Relaxed structures from a DFT study of these cases:
- the reaction Cu(hfac)* → Cu(hfac)(g) at the added Cu atom (originally bonded to 3 Cu) on Cu(111) with an adatom
- the reaction Cu* + Hhfac(g) → Cu(hfac)* + 0.5 H2(g) at the added Cu atom (originally bonded to 3 Cu) on Cu(111) with an adatom
- the reaction Cu* + Hhfac(g) → Cu(hfac)(g) + 0.5 H2(g) at the added Cu atom (originally bonded to 3 Cu) on Cu(111) with an adatom
- the added Cu atom (originally bonded to 3 Cu) carrying 1 hfac on Cu(111) with an adatom
- the etch reaction Cu(s) + Hhfac(g) → Cu(hfac)(g) + 0.5 H2(g) of bulk Cu (Fm-3m)

They can include metastable forms and reference structures, such as a clean host or a free molecule. Learned potentials proposed many of the starting structures, and made any amorphous part.

A slab (C5Cu76F6HO2), relaxed in r2SCAN+rVV10 with the first 25 atoms held:
90
Lattice="12.5875 0 0 6.2938 10.9011 0 0 0 25" pbc="T T F"
Cu 1.259 0.727 6
Cu 3.776 0.727 6
Cu 6.294 0.727 6
Cu 8.811 0.727 6
Cu 11.329 0.727 6
Cu 2.518 2.907 6
Cu 5.035 2.907 6
Cu 7.553 2.907 6
Cu 10.07 2.907 6
Cu 12.588 2.907 6
Cu 3.776 5.087 6
Cu 6.294 5.087 6
Cu 8.811 5.087 6
Cu 11.329 5.087 6
Cu 13.846 5.087 6
Cu 5.035 7.267 6
Cu 7.553 7.267 6
Cu 10.07 7.267 6
Cu 12.588 7.267 6
Cu 15.105 7.267 6
Cu 6.294 9.448 6
Cu 8.811 9.448 6
Cu 11.329 9.448 6
Cu 13.846 9.448 6
Cu 16.364 9.448 6
Cu 2.521 1.451 8.031
Cu 5.039 1.456 8.031
Cu 7.556 1.456 8.032
Cu 10.07 1.454 8.039
Cu 12.585 1.456 8.039
Cu 3.781 3.635 8.029
Cu 6.298 3.636 8.032
Cu 8.82 3.639 8.047
Cu 11.319 3.63 8.015
Cu 13.851 3.629 8.017
Cu 5.032 5.815 8.035
Cu 7.554 5.814 8.039
Cu 10.062 5.807 8.015
Cu 12.601 5.821 8.031
Cu 6.294 7.993 8.033
Cu 8.813 7.99 8.039
Cu 11.327 8 8.017
Cu 16.362 7.993 8.037
Cu 7.552 10.174 8.034
Cu 10.07 10.178 8.031
Cu 12.591 10.178 8.029
Cu 15.104 10.171 8.035
Cu 17.622 10.175 8.033
Cu 15.089 5.82 8.072
Cu 13.844 7.976 8.072
Cu 12.599 4.32 9.999
Cu 11.3 6.57 9.999
Cu 0 0 10.069
Cu 2.517 -0.001 10.068
Cu 5.035 0.007 10.066
Cu 7.554 0.006 10.064
Cu 10.071 0.003 10.068
Cu 1.267 2.167 10.062
Cu 3.783 2.177 10.066
Cu 6.297 2.182 10.066
Cu 8.812 2.182 10.07
Cu 11.327 2.184 10.086
Cu 2.532 4.339 10.055
Cu 5.041 4.359 10.064
Cu 7.554 4.36 10.07
Cu 10.081 4.367 10.122
Cu 3.785 6.54 10.071
Cu 6.297 6.54 10.068
Cu 8.814 6.537 10.086
Cu 5.039 8.723 10.064
Cu 7.552 8.721 10.069
Cu 10.063 8.734 10.062
Cu 12.575 8.744 10.055
Cu 15.109 8.729 10.071
Cu 13.836 6.535 10.207
Cu 11.529 5.201 11.917
O 13.317 6.235 12.339
F 15.994 6.58 13.026
F 14.886 8.447 13.009
C 13.685 6.478 13.528
C 15.002 7.258 13.633
O 11.128 4.982 13.783
C 11.824 5.406 14.735
C 13.034 6.118 14.7
F 15.38 7.494 14.889
H 13.481 6.401 15.638
C 11.223 5.068 16.112
F 9.995 5.589 16.216
F 11.124 3.739 16.252
F 11.956 5.536 17.133

A slab (C5Cu76F6HO2), relaxed in r2SCAN+rVV10 with the first 25 atoms held:
90
Lattice="12.5875 0 0 6.2938 10.9011 0 0 0 25" pbc="T T F"
Cu 1.259 0.727 6
Cu 3.776 0.727 6
Cu 6.294 0.727 6
Cu 8.811 0.727 6
Cu 11.329 0.727 6
Cu 2.518 2.907 6
Cu 5.035 2.907 6
Cu 7.553 2.907 6
Cu 10.07 2.907 6
Cu 12.588 2.907 6
Cu 3.776 5.087 6
Cu 6.294 5.087 6
Cu 8.811 5.087 6
Cu 11.329 5.087 6
Cu 13.846 5.087 6
Cu 5.035 7.267 6
Cu 7.553 7.267 6
Cu 10.07 7.267 6
Cu 12.588 7.267 6
Cu 15.105 7.267 6
Cu 6.294 9.448 6
Cu 8.811 9.448 6
Cu 11.329 9.448 6
Cu 13.846 9.448 6
Cu 16.364 9.448 6
Cu 5.031 1.449 8.032
Cu 2.515 1.452 8.032
Cu 7.556 1.458 8.047
Cu 10.069 1.456 8.045
Cu 12.588 1.452 8.033
Cu 3.77 3.632 8.032
Cu 6.285 3.628 8.014
Cu 8.822 3.629 8.015
Cu 11.328 3.636 8.035
Cu 13.845 3.635 8.035
Cu 5.04 5.815 8.047
Cu 7.554 5.825 8.015
Cu 10.072 5.815 8.025
Cu 12.583 5.815 8.043
Cu 15.106 5.815 8.037
Cu 6.296 7.992 8.045
Cu 8.813 7.992 8.035
Cu 11.328 7.989 8.043
Cu 13.846 7.994 8.034
Cu 16.365 7.993 8.036
Cu 7.552 10.175 8.033
Cu 10.071 10.173 8.035
Cu 12.589 10.174 8.037
Cu 15.105 10.176 8.036
Cu 17.622 10.174 8.035
Cu 7.525 4.344 9.977
Cu 0 0 10.067
Cu 2.517 0.001 10.067
Cu 7.552 0.002 10.074
Cu 10.072 0.001 10.069
Cu 1.26 2.179 10.067
Cu 3.771 2.177 10.069
Cu 6.279 2.174 10.061
Cu 8.814 2.192 10.095
Cu 11.336 2.179 10.067
Cu 5.023 4.351 10.062
Cu 10.087 4.364 10.074
Cu 12.594 4.36 10.071
Cu 15.104 4.361 10.071
Cu 3.778 6.54 10.074
Cu 6.305 6.537 10.095
Cu 11.32 6.536 10.098
Cu 13.846 6.542 10.07
Cu 8.824 6.554 10.073
Cu 5.037 8.721 10.07
Cu 7.555 8.728 10.067
Cu 10.073 8.727 10.071
Cu 12.588 8.72 10.07
Cu 15.105 8.721 10.067
Cu 11.329 10.9 10.072
Cu 8.696 5.022 11.924
O 8.599 3.295 12.914
O 7.147 5.809 12.905
F 8.331 0.704 13.136
F 4.803 6.912 13.178
C 7.503 2.92 13.403
C 6.274 5.05 13.395
F 3.887 4.983 13.54
C 6.346 3.673 13.626
F 6.237 0.903 13.653
C 7.457 1.44 13.832
C 4.962 5.746 13.812
H 5.478 3.174 14.034
F 7.766 1.324 15.133
F 4.962 5.989 15.132

A slab (C5Cu76F6HO2), relaxed in r2SCAN+rVV10 with the first 25 atoms held:
90
Lattice="12.5875 0 0 6.2938 10.9011 0 0 0 25" pbc="T T F"
Cu 1.259 0.727 6
Cu 3.776 0.727 6
Cu 6.294 0.727 6
Cu 8.811 0.727 6
Cu 11.329 0.727 6
Cu 2.518 2.907 6
Cu 5.035 2.907 6
Cu 7.553 2.907 6
Cu 10.07 2.907 6
Cu 12.588 2.907 6
Cu 3.776 5.087 6
Cu 6.294 5.087 6
Cu 8.811 5.087 6
Cu 11.329 5.087 6
Cu 13.846 5.087 6
Cu 5.035 7.267 6
Cu 7.553 7.267 6
Cu 10.07 7.267 6
Cu 12.588 7.267 6
Cu 15.105 7.267 6
Cu 6.294 9.448 6
Cu 8.811 9.448 6
Cu 11.329 9.448 6
Cu 13.846 9.448 6
Cu 16.364 9.448 6
Cu 2.519 1.453 8.032
Cu 5.037 1.453 8.035
Cu 7.555 1.457 8.043
Cu 10.065 1.459 8.044
Cu 12.588 1.452 8.033
Cu 3.777 3.634 8.033
Cu 6.295 3.635 8.035
Cu 8.806 3.631 8.022
Cu 11.331 3.633 8.031
Cu 13.849 3.633 8.034
Cu 5.036 5.813 8.04
Cu 7.546 5.811 8.021
Cu 10.072 5.813 8.022
Cu 12.587 5.813 8.041
Cu 15.105 5.815 8.036
Cu 6.296 7.99 8.044
Cu 8.81 7.994 8.031
Cu 11.33 7.994 8.034
Cu 13.846 7.994 8.035
Cu 16.364 7.994 8.034
Cu 7.552 10.175 8.035
Cu 10.072 10.178 8.032
Cu 12.589 10.175 8.037
Cu 15.105 10.175 8.034
Cu 17.621 10.174 8.035
Cu 10.084 4.335 10.039
Cu 8.8 6.555 10.033
Cu 2.521 0.002 10.068
Cu 5.037 0.001 10.071
Cu 7.554 0.004 10.071
Cu 10.068 0.002 10.07
Cu 1.263 2.175 10.066
Cu 3.775 2.181 10.068
Cu 6.289 2.179 10.071
Cu 8.807 2.197 10.099
Cu 11.337 2.169 10.067
Cu 2.521 4.362 10.067
Cu 5.03 4.358 10.069
Cu 7.539 4.356 10.082
Cu 12.598 4.358 10.066
Cu 3.777 6.542 10.07
Cu 6.297 6.533 10.087
Cu 11.325 6.543 10.073
Cu 13.847 6.543 10.071
Cu 5.034 8.72 10.07
Cu 7.55 8.73 10.07
Cu 10.076 8.728 10.055
Cu 12.587 8.722 10.074
Cu 15.105 8.723 10.068
Cu 6.292 10.9 10.068
Cu 8.883 5.096 11.943
F 13.108 4.264 13.048
O 10.512 4.677 13.004
O 8.519 6.755 12.991
F 8.172 9.354 13.116
C 11.203 5.637 13.427
C 9.501 7.404 13.429
C 10.819 6.969 13.611
F 13.493 6.294 13.701
F 10.239 9.669 13.683
C 12.644 5.259 13.82
C 9.181 8.854 13.841
H 11.553 7.676 13.968
F 12.683 4.84 15.093
F 8.82 8.899 15.132

A slab (C5Cu76F6HO2), relaxed in r2SCAN+rVV10 with the first 25 atoms held:
90
Lattice="12.5875 0 0 6.2938 10.9011 0 0 0 25" pbc="T T F"
Cu 1.259 0.727 6
Cu 3.776 0.727 6
Cu 6.294 0.727 6
Cu 8.811 0.727 6
Cu 11.329 0.727 6
Cu 2.518 2.907 6
Cu 5.035 2.907 6
Cu 7.553 2.907 6
Cu 10.07 2.907 6
Cu 12.588 2.907 6
Cu 3.776 5.087 6
Cu 6.294 5.087 6
Cu 8.811 5.087 6
Cu 11.329 5.087 6
Cu 13.846 5.087 6
Cu 5.035 7.267 6
Cu 7.553 7.267 6
Cu 10.07 7.267 6
Cu 12.588 7.267 6
Cu 15.105 7.267 6
Cu 6.294 9.448 6
Cu 8.811 9.448 6
Cu 11.329 9.448 6
Cu 13.846 9.448 6
Cu 16.364 9.448 6
Cu 2.517 1.449 8.031
Cu 5.034 1.449 8.029
Cu 12.589 1.449 8.029
Cu 3.773 3.632 8.031
Cu 6.287 3.632 8.017
Cu 8.811 3.619 8.031
Cu 11.335 3.632 8.017
Cu 13.849 3.632 8.031
Cu 5.039 5.815 8.039
Cu 7.555 5.825 8.016
Cu 10.068 5.825 8.016
Cu 12.583 5.815 8.039
Cu 15.105 5.815 8.034
Cu 6.295 7.994 8.039
Cu 8.811 7.984 8.047
Cu 11.328 7.994 8.039
Cu 13.846 7.994 8.033
Cu 16.364 7.994 8.033
Cu 7.553 10.17 8.032
Cu 10.07 10.17 8.032
Cu 12.59 10.177 8.035
Cu 15.105 10.177 8.038
Cu 17.62 10.177 8.035
Cu 7.566 1.464 8.071
Cu 10.056 1.464 8.071
Cu 7.512 4.371 9.999
Cu 10.111 4.371 9.999
Cu 1.265 2.177 10.066
Cu 3.77 2.177 10.066
Cu 6.268 2.179 10.055
Cu 11.355 2.179 10.056
Cu 2.518 4.361 10.067
Cu 5.02 4.36 10.062
Cu 12.602 4.36 10.062
Cu 3.776 6.541 10.069
Cu 6.298 6.54 10.086
Cu 8.811 6.53 10.121
Cu 11.325 6.541 10.086
Cu 13.846 6.541 10.069
Cu 5.037 8.719 10.068
Cu 7.553 8.72 10.07
Cu 10.069 8.72 10.07
Cu 12.586 8.719 10.068
Cu 15.105 8.717 10.065
Cu 6.298 10.897 10.064
Cu 8.811 10.898 10.066
Cu 11.325 10.897 10.064
Cu 13.842 10.894 10.071
Cu 16.369 10.894 10.071
Cu 8.811 2.193 10.203
Cu 8.812 4.861 11.917
O 8.808 2.806 12.344
F 7.711 0.333 13.025
F 9.881 0.329 13.035
C 8.796 2.37 13.535
C 8.794 0.839 13.644
O 8.79 5.332 13.78
C 8.786 3.117 14.705
C 8.782 4.521 14.735
F 8.787 0.397 14.902
H 8.778 2.591 15.645
C 8.76 5.216 16.109
F 7.656 5.965 16.222
F 9.822 6.021 16.232
F 8.777 4.352 17.134

A molecule (C5CuF6HO2), relaxed in r2SCAN+rVV10:
15
C5CuF6HO2
Cu -2.554 0.36 0.543
O -1.251 1.487 1.226
C -0.13 1.066 0.795
C 1.036 1.935 1.294
F 0.876 3.199 0.878
F 1.062 1.943 2.633
F 2.233 1.512 0.864
C 0.169 -0.026 -0.033
C -0.713 -0.952 -0.61
C -0.118 -2.063 -1.491
F 1.218 -2.013 -1.576
F -0.452 -3.265 -1.002
F -0.611 -1.974 -2.734
O -1.98 -1.038 -0.532
H 1.214 -0.173 -0.256
